Relaxed crystal structures

Y2Th5O13 (R3m), relaxed in r2SCAN:
{"group": "R3m", "cell": {"a": 3.908, "c": 67.721}, "sites": [["Y", "3a", 0, 0, 0], ["Y", "3a", 0, 0, 0.2843], ["Th", "3a", 0, 0, 0.1413], ["Th", "3a", 0, 0, 0.4262], ["Th", "3a", 0, 0, 0.5713], ["Th", "3a", 0, 0, 0.711], ["Th", "3a", 0, 0, 0.8564], ["O", "3a", 0, 0, 0.033], ["O", "3a", 0, 0, 0.1058], ["O", "3a", 0, 0, 0.1783], ["O", "3a", 0, 0, 0.2503], ["O", "3a", 0, 0, 0.3152], ["O", "3a", 0, 0, 0.3907], ["O", "3a", 0, 0, 0.4632], ["O", "3a", 0, 0, 0.5361], ["O", "3a", 0, 0, 0.6115], ["O", "3a", 0, 0, 0.6759], ["O", "3a", 0, 0, 0.7481], ["O", "3a", 0, 0, 0.8209], ["O", "3a", 0, 0, 0.8931]]}

Be2Th3Si2O4 (I4/mmm), relaxed in r2SCAN:
{"group": "I4/mmm", "cell": {"a": 3.917, "c": 22.128}, "sites": [["Th", "2a", 0, 0, 0], ["Th", "4e", 0, 0, 0.3741], ["O", "8g", 0, 0.5, 0.0633], ["Si", "4e", 0, 0, 0.1926], ["Be", "4d", 0, 0.5, 0.25]]}

Li2Th3As2O4 (I4/mmm), relaxed in r2SCAN:
{"group": "I4/mmm", "cell": {"a": 3.963, "c": 23.568}, "sites": [["Th", "2a", 0, 0, 0], ["Th", "4e", 0, 0, 0.3831], ["O", "8g", 0, 0.5, 0.0589], ["As", "4e", 0, 0, 0.179], ["Li", "4d", 0, 0.5, 0.25]]}

Li2Th5As2O8 (I4/mmm), relaxed in r2SCAN:
{"group": "I4/mmm", "cell": {"a": 3.962, "c": 34.77}, "sites": [["Th", "2a", 0, 0, 0], ["Th", "4e", 0, 0, 0.4194], ["Th", "4e", 0, 0, 0.1598], ["O", "8g", 0, 0.5, 0.0403], ["O", "8g", 0, 0.5, 0.1205], ["As", "4e", 0, 0, 0.2981], ["Li", "4d", 0, 0.5, 0.25]]}

Cu2Th5As2O8 (I4/mmm), relaxed in r2SCAN:
{"group": "I4/mmm", "cell": {"a": 3.96, "c": 33.77}, "sites": [["Th", "2a", 0, 0, 0], ["Th", "4e", 0, 0, 0.417], ["Th", "4e", 0, 0, 0.1648], ["O", "8g", 0, 0.5, 0.0415], ["O", "8g", 0, 0.5, 0.1241], ["As", "4e", 0, 0, 0.2942], ["Cu", "4d", 0, 0.5, 0.25]]}

LiTh3AsO5 (P4/nmm), relaxed in r2SCAN:
{"group": "P4/nmm", "origin": 2, "cell": {"a": 3.962, "c": 20.187}, "sites": [["O", "2a", 0.75, 0.25, 0], ["Th", "2c", 0.25, 0.25, 0.0694], ["O", "4f", 0.75, 0.25, 0.1387], ["Th", "2c", 0.25, 0.25, 0.7918], ["O", "4f", 0.75, 0.25, 0.2769], ["Th", "2c", 0.25, 0.25, 0.3446], ["As", "2c", 0.25, 0.25, 0.5829], ["Li", "2b", 0.75, 0.25, 0.5]]}

AgTh3AsO5 (P4/nmm), relaxed in r2SCAN:
{"group": "P4/nmm", "origin": 2, "cell": {"a": 3.979, "c": 20.357}, "sites": [["O", "2a", 0.75, 0.25, 0], ["Th", "2c", 0.25, 0.25, 0.0686], ["O", "4f", 0.75, 0.25, 0.1372], ["Th", "2c", 0.25, 0.25, 0.7941], ["O", "4f", 0.75, 0.25, 0.2739], ["Th", "2c", 0.25, 0.25, 0.3413], ["As", "2c", 0.25, 0.25, 0.5928], ["Ag", "2b", 0.75, 0.25, 0.5]]}

LiTh3AsO5 (R-3m), relaxed in r2SCAN:
{"group": "R-3m", "cell": {"a": 3.854, "c": 72.784}, "sites": [["Th", "6c", 0, 0, 0.6904], ["Th", "6c", 0, 0, 0.068], ["Th", "6c", 0, 0, 0.4446], ["O", "6c", 0, 0, 0.343], ["O", "6c", 0, 0, 0.376], ["O", "6c", 0, 0, 0.7228], ["O", "6c", 0, 0, 0.7546], ["O", "6c", 0, 0, 0.1008], ["As", "6c", 0, 0, 0.1406], ["Li", "6c", 0, 0, 0.8223]]}

LiTh3AsO5 (R-3m), relaxed in r2SCAN:
{"group": "R-3m", "cell": {"a": 4.018, "c": 69.775}, "sites": [["Th", "6c", 0, 0, 0.6895], ["Th", "6c", 0, 0, 0.0686], ["Th", "6c", 0, 0, 0.4477], ["O", "6c", 0, 0, 0.3449], ["O", "6c", 0, 0, 0.0342], ["O", "6c", 0, 0, 0.7239], ["O", "6c", 0, 0, 0.4132], ["O", "6c", 0, 0, 0.103], ["As", "6c", 0, 0, 0.807], ["Li", "6c", 0, 0, 0.1547]]}

LiTh3AsO5 (P4/nmm), relaxed in r2SCAN:
{"group": "P4/nmm", "origin": 2, "cell": {"a": 3.963, "c": 40.361}, "sites": [["O", "2a", 0.75, 0.25, 0], ["Th", "2c", 0.25, 0.25, 0.0334], ["As", "2c", 0.25, 0.25, 0.9302], ["Li", "4f", 0.75, 0.25, 0.1112], ["As", "2c", 0.25, 0.25, 0.1527], ["Th", "2c", 0.25, 0.25, 0.811], ["O", "4f", 0.75, 0.25, 0.2228], ["Th", "2c", 0.25, 0.25, 0.2572], ["O", "4f", 0.75, 0.25, 0.2919], ["Th", "2c", 0.25, 0.25, 0.6734], ["O", "4f", 0.75, 0.25, 0.3613], ["Th", "2c", 0.25, 0.25, 0.396], ["O", "4f", 0.75, 0.25, 0.4306], ["Th", "2c", 0.25, 0.25, 0.5347], ["O", "2b", 0.75, 0.25, 0.5]]}
